Relaxed point defects in Lu3Sb5O12 (I-43m)

Each is one defect in a periodic cell, named by the atoms that it adds and removes. Nearby atoms may have rearranged, and its site needn't be the most stable one. Unless it was free, the lattice is the bulk crystal's, which may come from another functional.

O in place of one Sb atom (Lu12O49Sb19, charge +1), loosely relaxed in r2SCAN:
80
Lattice="0 0 -10.6667 0 10.6667 0 10.6667 0 0" pbc="T T T"
Lu 5.37 8.028 -10.661
Lu 5.505 2.643 -10.579
Lu 7.955 5.331 -10.584
Sb 0.022 7.54 -10.607
Sb 3.24 0.177 -10.491
O 4.284 4.249 -9.687
O 1.018 6.199 -9.573
O 6.368 6.418 -9.498
O 7.233 1.298 -9.369
O 9.287 3.69 -9.433
O 4.305 9.478 -9.436
O 4.355 1.366 -9.302
O 7.196 9.232 -9.21
O 9.142 6.833 -9.128
O 1.145 3.397 -8.968
O 3.759 6.75 -8.985
O 6.78 3.857 -8.907
O 1.91 2.339 -8.326
Sb 5.182 5.32 -8.329
Sb 2.579 8.104 -8.086
Lu 5.507 0.09 -8.027
Sb 8.036 2.647 -8.022
Lu 10.615 5.258 -7.925
Sb 7.912 7.876 -7.893
Sb 10.613 10.608 -7.886
O 1.156 1.69 -7.261
O 9.262 9.16 -7.106
O 9.289 1.237 -6.979
O 6.781 1.76 -6.811
O 8.955 3.863 -6.806
O 1.612 6.865 -6.801
O 3.787 8.838 -6.68
O 1.059 9.741 -6.515
O 4.284 0.98 -6.421
O 9.54 6.436 -6.372
O 6.44 9.568 -6.381
O 1.058 4.326 -6.342
Lu 10.615 2.742 -5.41
Lu 0.046 8.045 -5.399
Lu 7.954 0.084 -5.338
Sb 5.181 2.338 -5.35
Sb 2.295 5.381 -5.286
Sb 5.356 8.33 -5.294
Lu 2.719 10.621 -5.331
Sb 8.294 5.451 -5.218
O 1.017 1.094 -4.468
O 9.595 9.646 -4.356
O 6.368 1.171 -4.251
O 9.541 4.297 -4.233
O 1.052 6.465 -4.202
O 4.283 9.564 -4.199
O 3.758 1.683 -3.918
O 9.142 1.541 -3.837
O 1.614 3.868 -3.8
O 8.941 6.858 -3.812
O 6.858 9.057 -3.777
O 1.515 9.256 -3.64
Sb 0.022 0.06 -3.127
Sb 7.912 2.775 -2.793
Sb 2.795 7.974 -2.694
Lu 5.371 0.007 -2.641
Sb 2.58 2.58 -2.561
Lu 0.048 5.266 -2.621
Sb 8.128 8.143 -2.526
Sb 5.357 5.373 -2.339
O 3.79 3.984 -1.826
O 6.859 6.892 -1.613
O 9.265 3.56 -1.512
O 7.197 1.458 -1.436
O 1.515 7.028 -1.411
O 3.711 9.246 -1.422
O 4.307 1.23 -1.19
O 6.441 4.288 -1.1
O 4.284 6.47 -1.105
O 9.595 6.312 -1.023
O 6.439 9.701 -0.967
O 1.063 4.151 -0.922
Sb 10.612 2.782 -0.06
Sb 7.947 10.598 -0.07
Lu 2.72 5.34 -0.048

O in place of one Sb atom (Lu12O49Sb19, charge +3), loosely relaxed in r2SCAN:
80
Lattice="0 0 -10.6667 0 10.6667 0 10.6667 0 0" pbc="T T T"
Lu 5.506 2.666 -10.589
Lu 7.944 5.31 -10.614
Sb 10.602 7.565 -10.531
Sb 3.211 0.313 -10.353
O 4.285 4.342 -9.819
O 1.027 6.232 -9.583
O 6.336 6.449 -9.622
O 4.31 9.546 -9.471
O 9.264 3.707 -9.418
O 7.217 1.321 -9.349
O 4.358 1.465 -9.204
O 3.76 6.842 -9.174
O 7.175 9.262 -9.185
O 9.143 6.843 -9.118
O 1.125 3.423 -8.947
O 6.755 3.892 -8.903
Sb 5.169 5.371 -8.425
O 1.888 2.37 -8.299
Sb 2.591 8.107 -8.085
Lu 5.512 0.083 -8.006
Sb 8.007 2.672 -7.998
Lu 10.648 5.261 -7.919
Sb 7.901 7.905 -7.891
Sb 10.599 10.624 -7.86
O 1.124 1.721 -7.248
O 9.248 9.169 -7.061
O 9.264 1.25 -6.962
O 6.755 1.765 -6.777
O 8.954 3.886 -6.782
O 1.708 6.835 -6.763
O 3.84 8.791 -6.68
O 1.055 9.748 -6.479
O 6.419 9.511 -6.367
O 4.286 0.845 -6.327
O 1.076 4.372 -6.293
O 9.641 6.45 -6.338
Lu 7.943 0.05 -5.358
Lu 10.644 2.746 -5.411
Sb 2.487 5.31 -5.355
Lu 0.087 8.069 -5.351
Sb 5.395 8.155 -5.351
Sb 5.169 2.239 -5.297
Lu 2.701 10.521 -5.252
Sb 8.386 5.464 -5.203
O 1.027 1.085 -4.438
O 9.581 9.652 -4.331
O 6.337 1.044 -4.219
O 9.643 4.328 -4.219
O 1.689 6.666 -4.002
O 4.062 9.006 -4.004
O 3.76 1.492 -3.826
O 9.143 1.549 -3.827
O 1.712 3.908 -3.829
O 9.149 6.881 -3.785
O 6.795 8.94 -3.836
O 1.472 9.236 -3.61
Sb 10.603 0.138 -3.103
Sb 7.903 2.777 -2.764
Sb 2.592 2.581 -2.56
Lu 0.087 5.315 -2.598
Sb 2.685 8.019 -2.648
Sb 8.106 8.113 -2.555
Lu 5.27 10.6 -2.618
Sb 5.396 5.317 -2.513
O 3.846 3.981 -1.873
O 4.06 6.661 -1.662
O 6.791 6.834 -1.729
O 9.252 3.605 -1.501
O 7.173 1.484 -1.409
O 1.471 7.058 -1.433
O 3.605 9.234 -1.431
O 6.421 4.303 -1.157
O 4.308 1.194 -1.122
O 9.581 6.335 -1.016
O 6.405 9.693 -0.974
O 1.057 4.188 -0.92
Lu 2.701 5.416 -0.146
Lu 5.27 8.049 -0.067
Sb 7.91 10.61 -0.061
Sb 10.6 2.808 -0.043

O in place of one Sb atom (Lu12O49Sb19, charge -1), loosely relaxed in r2SCAN:
80
Lattice="0 0 -10.6667 0 10.6667 0 10.6667 0 0" pbc="T T T"
Lu 5.367 2.606 -10.578
Sb 0.046 7.619 -10.611
Sb 3.141 0.127 -10.543
O 6.671 1.081 -9.588
O 4.247 4.252 -9.63
O 9.536 4.272 -9.617
O 1.091 6.319 -9.555
O 6.402 6.396 -9.544
O 4.273 9.475 -9.529
O 4.05 1.378 -9.293
O 9.203 7 -9.151
O 7.124 9.149 -9.234
O 6.809 3.819 -8.975
O 3.822 6.773 -8.957
O 1.117 3.439 -8.903
O 1.901 2.389 -8.27
Sb 5.285 5.277 -8.345
Lu 5.367 0.096 -8.061
Sb 8.115 2.566 -8.103
Sb 2.585 8.105 -8.103
Lu 10.632 5.296 -7.95
Sb 7.899 7.879 -7.901
Sb 10.552 10.663 -7.712
O 1.136 1.749 -7.212
O 9.185 9.151 -7.005
O 6.806 1.698 -6.851
O 8.959 3.871 -6.796
O 1.678 6.892 -6.767
O 3.819 8.926 -6.758
O 1.084 9.712 -6.472
O 4.247 1.045 -6.418
O 9.534 1.052 -6.396
O 9.569 6.446 -6.386
O 6.418 9.572 -6.437
O 1.051 4.342 -6.322
Sb 5.285 2.328 -5.39
Lu 10.629 2.715 -5.37
Lu 0.049 8.035 -5.362
Sb 5.35 8.33 -5.358
Sb 2.314 5.368 -5.296
Sb 8.338 5.38 -5.287
Lu 2.725 10.643 -5.312
Lu 7.978 10.649 -5.309
O 1.089 1.111 -4.348
O 6.4 1.123 -4.275
O 9.568 4.281 -4.22
O 1.081 6.46 -4.206
O 4.297 9.567 -4.243
O 9.62 9.599 -4.24
O 3.819 1.712 -3.896
O 1.677 3.899 -3.771
O 8.984 6.836 -3.833
O 6.864 8.982 -3.849
O 9.201 1.516 -3.667
O 1.548 9.224 -3.648
Sb 0.046 0.055 -3.047
Sb 7.898 2.77 -2.79
Sb 2.824 7.925 -2.744
Lu 5.373 10.661 -2.666
Sb 2.585 2.563 -2.559
Lu 0.05 5.302 -2.63
Sb 8.141 8.113 -2.557
Sb 5.352 5.314 -2.34
O 3.82 3.91 -1.744
O 6.865 6.819 -1.689
O 7.122 1.438 -1.518
O 9.184 3.664 -1.516
O 3.723 9.186 -1.484
O 1.551 7.02 -1.442
O 4.272 1.139 -1.196
O 6.419 4.233 -1.098
O 4.298 6.429 -1.104
O 9.622 6.428 -1.068
O 6.448 9.598 -1.071
O 1.086 4.192 -0.95
Sb 7.793 10.616 -0.054
Sb 10.552 2.951 -0.002
Lu 2.726 5.358 -0.029
Lu 7.979 5.358 -0.018
Lu 5.374 8.004 -0.007

O in place of one Sb atom (Lu12O49Sb19, charge -3), loosely relaxed in r2SCAN:
80
Lattice="0 0 -10.6667 0 10.6667 0 10.6667 0 0" pbc="T T T"
Lu 7.952 5.313 -10.663
Lu 5.394 2.506 -10.565
Sb 0.003 2.989 -10.637
Sb 0.021 7.64 -10.638
Lu 5.33 8.082 -10.645
Sb 7.878 10.596 -10.603
O 4.261 4.188 -9.7
O 9.581 4.228 -9.565
O 1.015 6.332 -9.598
O 6.625 1.008 -9.547
O 6.357 6.387 -9.536
O 1.537 3.514 -9.237
O 7.159 9.171 -9.159
O 9.144 6.973 -9.132
O 4.3 9.11 -9.091
O 3.992 1.56 -9.014
O 6.83 3.759 -9.003
O 3.651 6.527 -8.817
Sb 5.26 5.242 -8.368
Sb 8.126 2.512 -8.096
Sb 2.688 8.146 -8.143
Lu 5.352 10.659 -8.079
Lu 10.621 5.367 -7.966
Sb 2.851 2.706 -7.918
Sb 7.863 7.854 -7.858
Sb 0.019 10.632 -7.641
O 1.592 1.346 -7.13
O 9.143 9.126 -6.973
O 6.894 1.599 -6.815
O 8.851 3.84 -6.776
O 1.511 6.769 -6.782
O 3.636 8.781 -6.503
O 4.326 0.956 -6.417
O 9.599 1.056 -6.417
O 0.945 4.19 -6.413
O 9.455 6.384 -6.393
O 6.352 9.529 -6.383
O 1.011 9.592 -6.332
Sb 5.299 2.3 -5.376
Lu 10.612 7.959 -5.371
Lu 2.648 0.027 -5.333
Sb 2.157 5.339 -5.345
Sb 8.178 5.331 -5.333
Lu 7.951 10.658 -5.311
Lu 10.54 2.679 -5.247
Sb 5.26 8.363 -5.236
O 0.991 1.056 -4.266
O 3.491 2.061 -4.339
O 6.316 1.063 -4.225
O 9.361 4.227 -4.223
O 0.948 6.411 -4.198
O 9.584 9.563 -4.229
O 4.261 9.695 -4.182
O 1.36 3.838 -3.838
O 8.861 6.787 -3.848
O 6.835 9.004 -3.755
O 9.106 1.487 -3.67
O 1.539 9.241 -3.516
Sb 0.007 10.633 -2.99
Sb 2.576 2.672 -2.674
Sb 7.816 2.72 -2.727
Lu 10.547 5.248 -2.68
Sb 2.853 7.921 -2.707
Sb 8.131 8.096 -2.511
Lu 5.397 10.564 -2.503
Sb 5.305 5.375 -2.304
O 3.494 4.334 -2.06
O 4.641 1.974 -1.978
O 6.899 6.804 -1.615
O 9.108 3.657 -1.488
O 3.978 9.018 -1.549
O 7.228 1.372 -1.389
O 1.586 7.119 -1.357
O 6.318 4.224 -1.063
O 0.991 4.264 -1.057
O 9.6 6.415 -1.06
O 4.249 0.957 -0.955
O 4.327 6.42 -0.969
O 6.612 9.538 -0.996
Lu 2.651 5.333 -0.037

O in place of one Sb atom (Lu12O49Sb19, charge -5), loosely relaxed in r2SCAN:
80
Lattice="0 0 -10.6667 0 10.6667 0 10.6667 0 0" pbc="T T T"
Lu 8.033 5.397 -10.653
Lu 5.279 2.598 -10.588
Lu 2.658 5.283 -10.618
Lu 5.228 8.111 -10.614
Sb 7.819 10.617 -10.645
O 6.536 1.077 -9.674
O 4.309 4.268 -9.568
O 1.042 6.431 -9.623
O 6.398 6.466 -9.564
O 9.459 4.375 -9.426
O 9.13 7.232 -9.359
O 4.242 9.232 -9.112
O 7.051 9.265 -9.145
O 3.907 1.625 -9.048
O 1.675 3.775 -9.01
O 6.795 3.857 -8.857
O 3.735 6.658 -8.904
Sb 5.334 5.365 -8.32
Lu 5.365 0.055 -8.109
Sb 8.175 2.631 -8.101
Sb 2.669 8.168 -8.13
Lu 0.145 5.279 -8.003
Sb 7.92 7.941 -7.942
Sb 2.919 2.801 -7.813
Sb 0.092 0.056 -7.675
O 9.192 9.243 -7.127
O 1.603 1.472 -7.012
O 6.898 1.635 -6.842
O 1.678 6.748 -6.814
O 8.974 3.788 -6.684
O 9.608 6.389 -6.455
O 3.685 8.766 -6.521
O 4.329 0.929 -6.405
O 9.668 1.095 -6.423
O 6.388 9.535 -6.444
O 1.074 9.613 -6.413
O 1.054 4.186 -6.339
Sb 5.345 2.24 -5.356
Lu 8.028 10.639 -5.392
Sb 2.298 5.287 -5.293
Sb 8.388 5.323 -5.328
Lu 0.073 7.99 -5.337
Sb 5.337 8.314 -5.312
Lu 2.676 10.604 -5.258
Lu 0.056 2.618 -5.197
O 9.539 9.508 -4.365
O 1.058 0.969 -4.168
O 6.422 1.035 -4.228
O 9.559 4.217 -4.17
O 1.062 6.377 -4.227
O 4.345 9.601 -4.212
O 3.746 1.779 -4.089
O 9.016 6.79 -3.891
O 1.655 3.829 -3.79
O 6.859 8.931 -3.835
O 9.16 1.457 -3.717
O 1.661 9.06 -3.716
Sb 10.578 0.014 -2.873
Sb 7.909 2.71 -2.753
Sb 2.928 7.838 -2.795
Lu 0.121 5.22 -2.632
Sb 8.178 8.069 -2.609
Lu 5.393 10.574 -2.556
Sb 2.763 2.425 -2.444
Sb 5.353 5.308 -2.242
O 3.759 4.029 -1.694
O 6.935 6.739 -1.737
O 3.892 9.048 -1.572
O 7.288 1.301 -1.522
O 0.18 1.497 -1.502
O 4.449 1.462 -1.495
O 1.615 6.963 -1.498
O 9.119 3.647 -1.413
O 9.672 6.402 -1.127
O 1.037 4.161 -0.955
O 6.418 4.197 -1.002
O 4.34 6.395 -0.968
O 6.522 9.542 -0.995
Sb 10.539 2.828 -0.074
Sb 0.07 7.683 -0.079

O in place of one Sb atom (Lu12O49Sb19, charge +2, atomic moments summing to 0.9 μB), loosely relaxed in r2SCAN:
80
Lattice="0 0 -10.6667 0 10.6667 0 10.6667 0 0" pbc="T T T"
Lu 5.358 8.026 -10.655
Lu 5.511 2.653 -10.59
Lu 7.934 5.332 -10.572
Sb 0.026 7.507 -10.603
Sb 3.254 0.171 -10.497
O 4.28 4.229 -9.661
O 1.02 6.175 -9.553
O 6.367 6.429 -9.482
O 7.276 1.299 -9.371
O 9.356 3.653 -9.432
O 4.29 9.466 -9.422
O 4.378 1.354 -9.316
O 7.188 9.22 -9.219
O 9.124 6.805 -9.111
O 3.763 6.73 -8.958
O 1.333 3.381 -8.901
O 6.823 3.856 -8.93
Sb 5.186 5.309 -8.319
O 2.055 2.42 -8.243
Sb 2.58 8.092 -8.088
Lu 5.514 0.081 -8.019
Sb 8.071 2.636 -8.034
Lu 10.583 5.292 -7.887
Sb 7.861 7.839 -7.921
Sb 10.532 10.482 -7.905
O 1.343 1.757 -7.276
O 9.236 9.137 -7.14
O 9.357 1.24 -7.016
O 6.823 1.74 -6.814
O 8.969 3.859 -6.812
O 1.598 6.872 -6.788
O 3.769 8.841 -6.672
O 1.028 9.772 -6.511
O 4.281 1.006 -6.441
O 1.065 4.312 -6.355
O 6.432 9.557 -6.376
O 9.525 6.455 -6.348
Sb 5.186 2.349 -5.36
Lu 10.583 2.779 -5.378
Lu 0.053 8.042 -5.371
Lu 7.934 0.092 -5.339
Sb 2.287 5.38 -5.288
Sb 5.335 8.331 -5.291
Lu 2.726 10.634 -5.349
Sb 8.276 5.485 -5.183
O 1.02 1.114 -4.492
O 9.584 9.655 -4.376
O 6.368 1.185 -4.241
O 9.526 4.32 -4.215
O 1.062 6.474 -4.193
O 4.27 9.577 -4.2
O 9.123 1.555 -3.867
O 3.765 1.709 -3.937
O 1.604 3.881 -3.794
O 8.946 6.873 -3.796
O 6.846 9.067 -3.764
O 1.496 9.255 -3.655
Sb 0.026 0.064 -3.16
Sb 7.863 2.746 -2.832
Sb 2.784 7.982 -2.686
Lu 5.359 0.014 -2.645
Sb 2.583 2.578 -2.573
Lu 0.055 5.295 -2.624
Sb 8.11 8.155 -2.515
Sb 5.336 5.377 -2.336
O 3.776 3.989 -1.816
O 6.844 6.905 -1.604
O 7.189 1.449 -1.45
O 9.241 3.523 -1.538
O 1.497 7.011 -1.412
O 3.68 9.253 -1.414
O 4.291 1.243 -1.203
O 6.436 4.294 -1.11
O 4.27 6.469 -1.092
O 9.584 6.29 -1.013
O 6.409 9.714 -0.955
O 1.03 4.153 -0.894
Sb 10.532 2.76 -0.187
Sb 7.94 10.577 -0.093
Lu 2.727 5.32 -0.034

O in place of one Sb atom (Lu12O49Sb19, charge +4, atomic moments summing to 0.9 μB), loosely relaxed in r2SCAN:
80
Lattice="0 0 -10.6667 0 10.6667 0 10.6667 0 0" pbc="T T T"
Lu 5.527 2.672 -10.599
Lu 7.922 5.318 -10.609
Sb 10.601 7.541 -10.527
Sb 3.23 0.317 -10.35
O 4.28 4.327 -9.815
O 1.024 6.211 -9.566
O 6.335 6.466 -9.604
O 4.303 9.543 -9.456
O 9.336 3.682 -9.417
O 7.267 1.319 -9.349
O 4.39 1.462 -9.208
O 3.758 6.823 -9.157
O 7.173 9.259 -9.193
O 9.128 6.821 -9.113
O 1.308 3.419 -8.876
O 6.796 3.889 -8.924
Sb 5.168 5.36 -8.426
O 2.015 2.438 -8.232
Sb 2.592 8.089 -8.079
Lu 5.53 0.075 -7.998
Sb 8.043 2.659 -8.009
Lu 10.617 5.285 -7.888
Sb 7.855 7.868 -7.927
Sb 10.519 10.495 -7.864
O 1.308 1.793 -7.252
O 9.214 9.149 -7.095
O 9.337 1.252 -6.986
O 6.796 1.745 -6.778
O 8.962 3.884 -6.786
O 1.685 6.836 -6.747
O 3.817 8.771 -6.651
O 1.024 9.763 -6.47
O 6.404 9.501 -6.356
O 4.281 0.854 -6.341
O 1.081 4.358 -6.306
O 9.625 6.468 -6.32
Lu 10.612 2.777 -5.386
Sb 2.477 5.311 -5.354
Lu 7.921 0.053 -5.349
Sb 5.168 2.241 -5.307
Lu 0.103 8.059 -5.309
Sb 5.385 8.141 -5.348
Lu 2.702 10.519 -5.256
Sb 8.368 5.489 -5.179
O 1.025 1.103 -4.458
O 9.575 9.656 -4.349
O 6.335 1.061 -4.202
O 9.625 4.346 -4.201
O 1.692 6.678 -3.99
O 4.048 8.986 -3.989
O 3.758 1.509 -3.845
O 9.127 1.553 -3.848
O 1.689 3.924 -3.829
O 9.134 6.891 -3.774
O 6.78 8.955 -3.822
O 1.462 9.242 -3.608
Sb 10.603 0.143 -3.128
Sb 7.856 2.74 -2.8
Sb 2.594 2.588 -2.578
Lu 0.102 5.356 -2.607
Sb 2.684 8.027 -2.641
Lu 5.253 10.594 -2.616
Sb 5.387 5.321 -2.528
Sb 8.086 8.123 -2.545
O 3.824 4.011 -1.893
O 4.045 6.676 -1.684
O 6.775 6.85 -1.713
O 9.219 3.569 -1.521
O 7.171 1.474 -1.41
O 1.459 7.06 -1.427
O 3.592 9.243 -1.421
O 6.408 4.314 -1.167
O 4.301 1.209 -1.126
O 9.573 6.317 -1.011
O 6.39 9.698 -0.969
O 1.026 4.196 -0.905
Sb 10.521 2.803 -0.171
Lu 2.701 5.412 -0.148
Lu 5.253 8.053 -0.073
Sb 7.914 10.585 -0.083

O in place of one Sb atom (Lu12O49Sb19, charge -2, atomic moments summing to 0.8 μB), loosely relaxed in r2SCAN:
80
Lattice="0 0 -10.6667 0 10.6667 0 10.6667 0 0" pbc="T T T"
Sb 10.657 3.01 -10.657
Lu 2.645 5.311 -10.665
Lu 7.945 5.334 -10.664
Lu 5.396 2.506 -10.571
Lu 5.322 8.085 -10.649
Sb 7.856 10.595 -10.599
O 4.276 4.168 -9.677
O 9.597 4.269 -9.582
O 6.602 1.003 -9.544
O 6.335 6.386 -9.516
O 1.084 6.498 -9.55
O 1.549 3.574 -9.243
O 9.138 7.011 -9.161
O 7.05 9.159 -9.16
O 3.964 1.541 -9.011
O 6.854 3.753 -9.027
O 4.164 9.037 -9.035
O 3.626 6.401 -8.691
Sb 5.319 5.178 -8.34
Sb 8.13 2.503 -8.098
Lu 5.326 10.651 -8.085
Lu 10.617 5.393 -7.996
Sb 2.737 7.978 -7.979
Sb 2.842 2.722 -7.928
Sb 7.849 7.866 -7.87
Sb 0.014 0.005 -7.697
O 1.533 1.408 -7.122
O 9.143 9.155 -7.021
O 6.878 1.579 -6.842
O 8.865 3.834 -6.79
O 1.503 6.819 -6.823
O 1.085 9.549 -6.497
O 4.315 0.913 -6.41
O 9.597 1.051 -6.434
O 0.947 4.247 -6.422
O 9.475 6.397 -6.402
O 3.623 8.682 -6.398
O 6.336 9.513 -6.386
Sb 5.283 2.281 -5.383
Lu 10.615 7.993 -5.399
Lu 10.566 2.677 -5.291
Sb 2.176 5.287 -5.288
Sb 8.208 5.33 -5.333
Lu 2.645 10.662 -5.312
Lu 7.945 10.663 -5.334
Sb 5.319 8.339 -5.178
O 0.991 1.051 -4.295
O 3.498 2.022 -4.323
O 9.599 9.58 -4.274
O 6.323 1.067 -4.229
O 9.406 4.232 -4.234
O 0.947 6.421 -4.25
O 4.276 9.674 -4.167
O 1.414 3.853 -3.853
O 8.866 6.79 -3.838
O 6.857 9.026 -3.752
O 9.123 1.486 -3.675
O 1.549 9.245 -3.575
Sb 10.657 10.653 -3.01
Sb 2.595 2.657 -2.658
Sb 7.837 2.721 -2.726
Lu 10.566 5.287 -2.68
Sb 2.84 7.929 -2.72
Sb 8.134 8.098 -2.503
Lu 5.397 10.57 -2.505
Sb 5.284 5.383 -2.281
O 4.643 1.974 -1.977
O 3.499 4.321 -2.024
O 6.88 6.84 -1.585
O 9.127 3.663 -1.49
O 3.961 9.013 -1.538
O 7.242 1.374 -1.383
O 1.531 7.118 -1.409
O 6.324 4.228 -1.068
O 0.992 4.295 -1.052
O 9.597 6.428 -1.055
O 4.248 0.955 -0.954
O 6.598 9.541 -1.001
O 4.313 6.411 -0.917
Sb 0.012 7.694 -0.009

O in place of one Sb atom (Lu12O49Sb19, charge -4, atomic moments summing to 0.8 μB), loosely relaxed in r2SCAN:
80
Lattice="0 0 -10.6667 0 10.6667 0 10.6667 0 0" pbc="T T T"
Lu 5.298 2.561 -10.617
Lu 2.678 5.292 -10.65
Lu 5.253 8.109 -10.606
Sb 7.847 10.61 -10.632
O 6.557 1.066 -9.652
O 4.321 4.244 -9.605
O 9.575 4.303 -9.553
O 1.057 6.394 -9.625
O 6.396 6.445 -9.575
O 9.158 7.095 -9.257
O 3.93 1.599 -9.068
O 1.623 3.671 -9.11
O 4.268 9.212 -9.1
O 7.096 9.238 -9.128
O 6.871 3.869 -8.91
O 3.726 6.628 -8.885
Sb 5.34 5.334 -8.339
Lu 5.371 0.045 -8.105
Sb 8.166 2.581 -8.098
Sb 2.675 8.157 -8.12
Lu 0.096 5.309 -8.002
Sb 2.908 2.775 -7.867
Sb 7.913 7.903 -7.91
Sb 0.089 0.025 -7.657
O 1.599 1.454 -7.037
O 9.195 9.179 -7.048
O 6.914 1.64 -6.833
O 8.992 3.816 -6.759
O 1.631 6.767 -6.82
O 3.666 8.774 -6.497
O 4.34 0.959 -6.411
O 9.651 1.087 -6.428
O 1.069 4.213 -6.384
O 9.573 6.382 -6.45
O 6.381 9.547 -6.418
O 1.063 9.622 -6.354
Sb 5.338 2.277 -5.353
Lu 0.022 7.972 -5.373
Lu 8.009 10.654 -5.365
Lu 0.044 2.659 -5.251
Sb 2.299 5.318 -5.306
Sb 8.346 5.317 -5.338
Sb 5.327 8.335 -5.283
Lu 2.695 10.648 -5.276
O 9.582 9.55 -4.305
O 1.066 1.04 -4.2
O 6.402 1.059 -4.226
O 9.551 4.237 -4.21
O 1.062 6.425 -4.234
O 4.336 9.637 -4.192
O 3.708 1.845 -4.124
O 8.99 6.816 -3.912
O 1.623 3.87 -3.82
O 6.879 8.96 -3.816
O 9.181 1.47 -3.714
O 1.611 9.198 -3.566
Sb 10.631 0.014 -2.949
Sb 7.919 2.701 -2.742
Lu 0.098 5.247 -2.663
Sb 2.904 7.91 -2.74
Sb 8.174 8.068 -2.583
Sb 2.742 2.466 -2.476
Lu 5.409 10.58 -2.523
Sb 5.35 5.322 -2.271
O 3.738 4.054 -1.738
O 6.949 6.729 -1.726
O 7.261 1.312 -1.504
O 4.409 1.475 -1.523
O 1.602 7.003 -1.463
O 3.924 9.073 -1.533
O 9.164 3.625 -1.443
O 0.078 1.186 -1.262
O 9.66 6.398 -1.115
O 1.057 4.172 -1.018
O 6.407 4.19 -1.041
O 4.342 6.41 -0.991
O 6.554 9.531 -0.984
Sb 10.602 2.905 -0.023
Lu 8.014 5.358 -0.001
Sb 0.06 7.661 -0.044

Lu in place of one O atom (Lu13O47Sb20, charge +1), loosely relaxed in r2SCAN:
80
Lattice="0 0 -10.6667 0 10.6667 0 10.6667 0 0" pbc="T T T"
Lu 2.637 5.351 -10.659
Sb 3.058 10.631 -10.663
Lu 8.006 5.317 -10.624
Sb 7.689 10.645 -10.649
O 4.269 4.285 -9.721
O 1.076 6.533 -9.642
O 4.278 9.543 -9.575
O 6.538 1.123 -9.511
O 9.708 4.143 -9.493
O 6.431 6.41 -9.531
O 3.85 1.466 -9.223
O 1.545 3.581 -9.219
O 9.161 7.071 -9.159
O 6.997 9.187 -9.189
O 6.728 3.81 -9.133
O 3.848 6.761 -9.011
Sb 5.251 5.3 -8.368
Sb 0.056 10.07 -8.186
Sb 7.839 2.575 -8.139
Sb 2.629 8.078 -8.094
Lu 10.581 5.644 -8.03
Lu 5.354 10.622 -7.986
Sb 2.891 2.581 -7.85
Sb 7.846 7.945 -7.884
Lu 10.629 2.503 -7.828
O 9.081 9.392 -7.114
O 8.642 4.128 -7.005
O 1.638 6.717 -6.918
O 6.686 1.682 -6.843
O 3.934 8.882 -6.769
O 1.126 9.581 -6.517
O 4.196 1.01 -6.38
O 0.754 4.093 -6.439
O 9.527 6.569 -6.374
O 6.483 9.608 -6.367
O 9.633 1.559 -6.208
Sb 2.236 5.166 -5.484
Lu 8.138 0.134 -5.425
Sb 8.271 5.406 -5.369
Sb 5.274 2.296 -5.296
Lu 0.067 8.028 -5.28
Sb 5.463 8.304 -5.291
Lu 2.709 10.481 -5.277
Lu 10.644 2.664 -4.731
O 6.494 1.107 -4.272
O 1.118 6.323 -4.35
O 9.64 9.673 -4.287
O 9.468 4.362 -4.185
O 4.307 9.488 -4.206
O 1.198 0.965 -4.139
O 1.782 3.75 -3.898
O 3.907 1.578 -3.813
O 9.068 6.939 -3.789
O 6.846 8.986 -3.787
O 1.524 9.058 -3.701
O 9.323 1.533 -3.322
Sb 0.094 10.524 -2.925
Sb 2.844 7.811 -2.764
Sb 7.861 2.783 -2.678
Lu 10.631 5.517 -2.664
Lu 5.412 10.644 -2.694
Sb 2.663 2.505 -2.545
Sb 8.12 8.14 -2.506
Sb 5.363 5.345 -2.363
O 3.948 3.799 -1.767
O 6.826 6.844 -1.67
O 1.459 7.022 -1.564
O 3.618 9.133 -1.464
O 7.017 1.483 -1.426
O 9.132 3.708 -1.401
O 1.089 4.306 -1.177
O 4.257 1.042 -1.119
O 6.468 4.26 -1.146
O 4.239 6.397 -1.126
O 9.549 6.437 -1.023
O 6.416 9.599 -1.041
Sb 0.016 3.032 -0.19
Lu 5.333 2.662 -0.041
Sb 10.648 7.783 -0.037
Lu 5.354 7.958 -0.011
